Relaxed surfaces of TaMnGa4Al2 (P-4m2)

Miller indices refer to the conventional cell with roughly a = 3.8 Å, c = 8.4 Å. A slab's termination, or an adsorbate's site, needn't be the most stable one. Unless it was free, the lattice is the bulk crystal's, which may come from another functional.

A (112) slab (16 Al, 32 Ga, 8 Mn and 8 Ta atoms), relaxed in RPBE:
64
Lattice="5.4544 0 0 0 20.1868 0 0 0 21.8736" pbc="T T F"
Ga 0.024 8.55 7.057
Ga 0.024 18.643 7.057
Ga 5.451 3.507 7.268
Ga 5.451 13.601 7.268
Ga 4.005 1.019 7.36
Al 1.394 6.011 7.434
Ga 4.061 6.033 7.357
Ga 4.005 11.112 7.36
Al 1.394 16.104 7.434
Ga 4.061 16.126 7.357
Al 1.385 1.013 7.48
Al 1.385 11.107 7.48
Ta 2.738 8.53 7.611
Ta 2.738 18.624 7.611
Mn 2.696 3.441 7.698
Mn 2.696 13.534 7.698
Mn 0.012 2.105 9.732
Al 4.103 4.541 9.744
Ta 0.004 7.129 9.749
Al 4.124 9.688 9.745
Mn 0.012 12.199 9.732
Al 4.103 14.635 9.744
Ta 0.004 17.222 9.749
Al 4.124 19.782 9.745
Ga 1.34 4.538 9.776
Ga 2.737 7.051 9.797
Ga 1.354 9.647 9.759
Ga 1.34 14.631 9.776
Ga 2.737 17.144 9.797
Ga 1.354 19.74 9.759
Ga 2.75 1.977 9.864
Ga 2.75 12.071 9.864
Ga 0.023 0.747 12.01
Ga 0.023 10.841 12.01
Mn 2.739 0.619 12.141
Al 1.397 3.13 12.129
Ga 4.081 3.172 12.115
Ta 2.731 5.689 12.124
Ga 0.01 5.767 12.076
Al 1.376 8.277 12.13
Ga 4.067 8.28 12.098
Mn 2.739 10.713 12.141
Al 1.397 13.223 12.129
Ga 4.081 13.265 12.115
Ta 2.731 15.783 12.124
Ga 0.01 15.861 12.076
Al 1.376 18.37 12.13
Ga 4.067 18.374 12.098
Mn 5.423 9.378 14.176
Mn 5.423 19.471 14.176
Ta 0.011 4.288 14.262
Ta 0.011 14.381 14.262
Al 4.112 1.711 14.393
Al 4.121 6.808 14.439
Al 4.112 11.805 14.393
Al 4.121 16.901 14.439
Ga 1.278 1.706 14.514
Ga 1.334 6.785 14.516
Ga 1.278 11.799 14.514
Ga 1.334 16.879 14.516
Ga 2.723 9.311 14.606
Ga 2.723 19.404 14.606
Ga 2.751 4.268 14.816
Ga 2.751 14.362 14.816

A (112) slab with H added as an adsorbate (32 Al, 64 Ga, 1 H, 16 Mn and 16 Ta atoms), relaxed in RPBE with the first 64 atoms held:
129
Lattice="10.9087 0 0 0 20.1868 0 0 0 21.8736" pbc="T T F"
Ga 0.024 8.55 5.807
Ga 5.478 8.55 5.807
Ga 0.024 18.643 5.807
Ga 5.478 18.643 5.807
Ga 5.451 3.507 6.018
Ga 10.905 3.507 6.018
Ga 5.451 13.601 6.018
Ga 10.905 13.601 6.018
Ga 4.005 1.019 6.11
Ga 9.459 1.019 6.11
Ga 4.061 6.033 6.107
Ga 9.515 6.033 6.107
Ga 4.005 11.112 6.11
Ga 9.459 11.112 6.11
Ga 4.061 16.126 6.107
Ga 9.515 16.126 6.107
Al 1.385 1.013 6.23
Al 6.84 1.013 6.23
Al 1.394 6.011 6.184
Al 6.848 6.011 6.184
Al 1.385 11.107 6.23
Al 6.84 11.107 6.23
Al 1.394 16.104 6.184
Al 6.848 16.104 6.184
Mn 2.696 3.441 6.448
Mn 8.151 3.441 6.448
Ta 2.738 8.53 6.361
Ta 8.193 8.53 6.361
Mn 2.696 13.534 6.448
Mn 8.151 13.534 6.448
Ta 2.738 18.624 6.361
Ta 8.193 18.624 6.361
Mn 0.012 2.105 8.482
Mn 5.466 2.105 8.482
Ga 1.34 4.538 8.526
Al 4.103 4.541 8.494
Ga 6.794 4.538 8.526
Al 9.558 4.541 8.494
Ta 0.004 7.129 8.499
Ga 2.737 7.051 8.547
Ta 5.459 7.129 8.499
Ga 8.192 7.051 8.547
Ga 1.354 9.647 8.509
Ga 6.809 9.647 8.509
Al 4.124 9.688 8.495
Al 9.578 9.688 8.495
Mn 0.012 12.199 8.482
Mn 5.466 12.199 8.482
Ga 1.34 14.631 8.526
Al 4.103 14.635 8.494
Ga 6.794 14.631 8.526
Al 9.558 14.635 8.494
Ga 2.737 17.144 8.547
Ga 8.192 17.144 8.547
Ta 0.004 17.222 8.499
Ta 5.459 17.222 8.499
Ga 1.354 19.74 8.509
Ga 6.809 19.74 8.509
Al 4.124 19.782 8.495
Al 9.578 19.782 8.495
Ga 2.75 1.977 8.614
Ga 8.204 1.977 8.614
Ga 2.75 12.071 8.614
Ga 8.204 12.071 8.614
Ga 0.022 0.75 10.756
Ga 5.477 0.746 10.758
Ga 0.013 5.775 10.843
Ga 5.467 5.761 10.822
Ga 4.071 8.278 10.845
Ga 9.527 8.281 10.846
Ga 0.023 10.842 10.759
Ga 5.476 10.838 10.759
Ga 0.011 15.861 10.827
Ga 5.465 15.86 10.827
Ga 4.07 18.374 10.846
Ga 9.524 18.375 10.846
Mn 2.739 0.618 10.882
Mn 8.195 0.621 10.885
Al 1.409 3.126 10.89
Al 6.85 3.133 10.88
Ga 4.087 3.176 10.865
Ga 9.533 3.17 10.87
Ta 2.729 5.689 10.875
Ta 8.193 5.686 10.875
Al 1.379 8.28 10.876
Al 6.833 8.273 10.879
Mn 2.74 10.712 10.893
Mn 8.193 10.711 10.893
Al 1.398 13.225 10.879
Al 6.851 13.223 10.879
Ga 4.083 13.265 10.863
Ga 9.536 13.266 10.863
Ta 2.732 15.782 10.875
Ta 8.187 15.782 10.875
Al 1.378 18.371 10.879
Al 6.833 18.371 10.878
Mn 5.426 9.374 12.93
Mn 10.879 9.38 12.928
Mn 5.424 19.471 12.929
Mn 10.877 19.469 12.925
Ta 5.463 4.288 13.014
Ta 0.01 14.381 13.013
Ta 5.464 14.379 13.014
Al 4.11 1.716 13.141
Al 9.563 1.702 13.138
Ta 0.012 4.287 13.097
Al 4.112 11.803 13.14
Al 9.567 11.806 13.141
Al 4.127 6.804 13.179
Al 9.572 6.817 13.19
Al 4.122 16.902 13.188
Al 9.577 16.902 13.187
Ga 1.279 1.691 13.256
Ga 6.73 1.709 13.267
Ga 1.336 6.794 13.262
Ga 6.785 6.774 13.258
Ga 1.278 11.798 13.26
Ga 6.732 11.796 13.261
Ga 1.333 16.878 13.265
Ga 6.787 16.876 13.267
Ga 2.729 9.308 13.355
Ga 8.173 9.31 13.355
Ga 2.724 19.407 13.352
Ga 8.176 19.406 13.351
Ga 8.201 4.247 13.58
Ga 2.757 4.26 13.591
Ga 2.749 14.362 13.567
Ga 8.205 14.362 13.568
H 0.03 4.113 14.891

A (112) slab with H added as an adsorbate (32 Al, 64 Ga, 1 H, 16 Mn and 16 Ta atoms), relaxed in RPBE with the first 64 atoms held:
129
Lattice="10.9087 0 0 0 20.1868 0 0 0 21.8736" pbc="T T F"
Ga 0.024 8.55 5.807
Ga 5.478 8.55 5.807
Ga 0.024 18.643 5.807
Ga 5.478 18.643 5.807
Ga 5.451 3.507 6.018
Ga 10.905 3.507 6.018
Ga 5.451 13.601 6.018
Ga 10.905 13.601 6.018
Ga 4.005 1.019 6.11
Ga 9.459 1.019 6.11
Ga 4.061 6.033 6.107
Ga 9.515 6.033 6.107
Ga 4.005 11.112 6.11
Ga 9.459 11.112 6.11
Ga 4.061 16.126 6.107
Ga 9.515 16.126 6.107
Al 1.385 1.013 6.23
Al 6.84 1.013 6.23
Al 1.394 6.011 6.184
Al 6.848 6.011 6.184
Al 1.385 11.107 6.23
Al 6.84 11.107 6.23
Al 1.394 16.104 6.184
Al 6.848 16.104 6.184
Mn 2.696 3.441 6.448
Mn 8.151 3.441 6.448
Ta 2.738 8.53 6.361
Ta 8.193 8.53 6.361
Mn 2.696 13.534 6.448
Mn 8.151 13.534 6.448
Ta 2.738 18.624 6.361
Ta 8.193 18.624 6.361
Mn 0.012 2.105 8.482
Mn 5.466 2.105 8.482
Ga 1.34 4.538 8.526
Al 4.103 4.541 8.494
Ga 6.794 4.538 8.526
Al 9.558 4.541 8.494
Ta 0.004 7.129 8.499
Ga 2.737 7.051 8.547
Ta 5.459 7.129 8.499
Ga 8.192 7.051 8.547
Ga 1.354 9.647 8.509
Ga 6.809 9.647 8.509
Al 4.124 9.688 8.495
Al 9.578 9.688 8.495
Mn 0.012 12.199 8.482
Mn 5.466 12.199 8.482
Ga 1.34 14.631 8.526
Al 4.103 14.635 8.494
Ga 6.794 14.631 8.526
Al 9.558 14.635 8.494
Ga 2.737 17.144 8.547
Ga 8.192 17.144 8.547
Ta 0.004 17.222 8.499
Ta 5.459 17.222 8.499
Ga 1.354 19.74 8.509
Ga 6.809 19.74 8.509
Al 4.124 19.782 8.495
Al 9.578 19.782 8.495
Ga 2.75 1.977 8.614
Ga 8.204 1.977 8.614
Ga 2.75 12.071 8.614
Ga 8.204 12.071 8.614
Ga 0.028 0.748 10.765
Ga 5.483 0.749 10.765
Ga 0.01 5.768 10.827
Ga 5.466 5.764 10.828
Ga 4.067 8.279 10.848
Ga 9.518 8.278 10.846
Ga 0.01 10.831 10.754
Ga 5.479 10.836 10.76
Ga 4.093 13.254 10.841
Ga 5.474 15.846 10.821
Ga 0.018 15.864 10.83
Ga 4.074 18.395 10.819
Ga 9.53 18.376 10.843
Mn 2.744 0.622 10.883
Mn 8.2 0.619 10.884
Al 1.4 3.13 10.88
Al 6.854 3.13 10.881
Ga 4.082 3.168 10.865
Ga 9.539 3.17 10.863
Ta 2.732 5.689 10.877
Ta 8.186 5.688 10.875
Al 1.374 8.276 10.88
Al 6.828 8.274 10.882
Mn 2.737 10.717 10.895
Mn 8.188 10.71 10.884
Al 1.382 13.218 10.863
Al 6.87 13.214 10.877
Ga 9.541 13.26 10.855
Ta 2.746 15.777 10.909
Ta 8.188 15.781 10.88
Al 1.385 18.367 10.892
Al 6.836 18.376 10.861
Mn 5.42 9.383 12.93
Mn 10.857 9.374 12.927
Mn 5.422 19.447 12.92
Mn 10.884 19.47 12.933
Ta 0.011 4.29 13.012
Ta 5.465 4.283 13.014
Ta 5.404 14.427 13.049
Ta 10.868 14.369 13.007
Al 4.117 1.708 13.149
Al 9.567 1.72 13.15
Al 4.113 11.774 13.132
Al 9.515 11.815 13.139
Al 4.124 6.803 13.19
Al 9.574 6.812 13.191
Ga 1.225 11.739 13.249
Ga 6.813 16.926 13.229
Al 9.588 16.912 13.186
Al 4.133 16.97 13.151
Ga 1.277 1.716 13.277
Ga 6.739 1.704 13.271
Ga 1.334 6.778 13.273
Ga 6.789 6.776 13.277
Ga 6.719 11.823 13.295
Ga 1.347 16.855 13.285
Ga 8.189 19.425 13.348
Ga 2.714 9.285 13.357
Ga 8.159 9.311 13.354
Ga 2.663 14.175 13.44
Ga 2.713 19.43 13.364
Ga 2.751 4.264 13.57
Ga 8.205 4.268 13.57
Ga 8.152 14.385 13.605
H 4.481 15.464 14.341

A (112) slab (32 Al, 64 Ga, 16 Mn and 16 Ta atoms), relaxed in RPBE with the first 64 atoms held:
128
Lattice="10.9087 0 0 0 20.1868 0 0 0 21.8736" pbc="T T F"
Ga 0.024 8.55 5.807
Ga 5.478 8.55 5.807
Ga 0.024 18.643 5.807
Ga 5.478 18.643 5.807
Ga 5.451 3.507 6.018
Ga 10.905 3.507 6.018
Ga 5.451 13.601 6.018
Ga 10.905 13.601 6.018
Ga 4.005 1.019 6.11
Ga 9.459 1.019 6.11
Ga 4.061 6.033 6.107
Ga 9.515 6.033 6.107
Ga 4.005 11.112 6.11
Ga 9.459 11.112 6.11
Ga 4.061 16.126 6.107
Ga 9.515 16.126 6.107
Al 1.385 1.013 6.23
Al 6.84 1.013 6.23
Al 1.394 6.011 6.184
Al 6.848 6.011 6.184
Al 1.385 11.107 6.23
Al 6.84 11.107 6.23
Al 1.394 16.104 6.184
Al 6.848 16.104 6.184
Mn 2.696 3.441 6.448
Mn 8.151 3.441 6.448
Ta 2.738 8.53 6.361
Ta 8.193 8.53 6.361
Mn 2.696 13.534 6.448
Mn 8.151 13.534 6.448
Ta 2.738 18.624 6.361
Ta 8.193 18.624 6.361
Mn 0.012 2.105 8.482
Mn 5.466 2.105 8.482
Ga 1.34 4.538 8.526
Al 4.103 4.541 8.494
Ga 6.794 4.538 8.526
Al 9.558 4.541 8.494
Ta 0.004 7.129 8.499
Ga 2.737 7.051 8.547
Ta 5.459 7.129 8.499
Ga 8.192 7.051 8.547
Ga 1.354 9.647 8.509
Ga 6.809 9.647 8.509
Al 4.124 9.688 8.495
Al 9.578 9.688 8.495
Mn 0.012 12.199 8.482
Mn 5.466 12.199 8.482
Ga 1.34 14.631 8.526
Al 4.103 14.635 8.494
Ga 6.794 14.631 8.526
Al 9.558 14.635 8.494
Ga 2.737 17.144 8.547
Ga 8.192 17.144 8.547
Ta 0.004 17.222 8.499
Ta 5.459 17.222 8.499
Ga 1.354 19.74 8.509
Ga 6.809 19.74 8.509
Al 4.124 19.782 8.495
Al 9.578 19.782 8.495
Ga 2.75 1.977 8.614
Ga 8.204 1.977 8.614
Ga 2.75 12.071 8.614
Ga 8.204 12.071 8.614
Ga 0.021 0.75 10.761
Ga 5.476 0.748 10.76
Ga 0.011 5.768 10.825
Ga 5.465 5.767 10.828
Ga 4.068 8.28 10.848
Ga 9.523 8.28 10.847
Ga 0.022 10.842 10.759
Ga 5.477 10.841 10.76
Ga 0.011 15.861 10.828
Ga 5.465 15.861 10.828
Ga 4.068 18.374 10.847
Ga 9.522 18.374 10.847
Mn 2.74 0.621 10.89
Mn 8.193 0.622 10.891
Al 1.399 3.132 10.878
Al 6.853 3.131 10.882
Ga 4.082 3.173 10.864
Ga 9.538 3.174 10.862
Ta 2.732 5.69 10.875
Ta 8.186 5.689 10.875
Al 1.376 8.277 10.88
Al 6.832 8.277 10.88
Mn 2.739 10.714 10.89
Mn 8.194 10.714 10.89
Al 1.397 13.225 10.88
Al 6.851 13.225 10.88
Ga 4.082 13.266 10.864
Ga 9.536 13.266 10.864
Ta 2.732 15.783 10.876
Ta 8.186 15.783 10.875
Al 1.376 18.371 10.88
Al 6.831 18.371 10.881
Mn 5.424 9.378 12.928
Mn 10.878 9.379 12.927
Mn 5.423 19.472 12.929
Mn 10.877 19.475 12.926
Ta 0.009 4.289 13.012
Ta 5.463 4.287 13.015
Ta 0.01 14.381 13.015
Ta 5.464 14.381 13.015
Al 4.112 1.712 13.142
Al 9.565 1.716 13.145
Al 4.112 11.806 13.143
Al 9.566 11.806 13.143
Al 4.121 6.81 13.19
Al 9.576 6.807 13.191
Al 4.121 16.903 13.189
Al 9.577 16.904 13.19
Ga 1.275 1.709 13.262
Ga 6.732 1.706 13.266
Ga 1.332 6.784 13.266
Ga 6.788 6.786 13.271
Ga 1.276 11.8 13.265
Ga 6.731 11.799 13.264
Ga 1.334 16.877 13.269
Ga 6.788 16.877 13.27
Ga 2.722 9.313 13.356
Ga 8.177 9.313 13.355
Ga 2.72 19.406 13.356
Ga 8.178 19.408 13.356
Ga 2.75 4.268 13.574
Ga 8.202 4.272 13.56
Ga 2.75 14.362 13.567
Ga 8.204 14.362 13.567
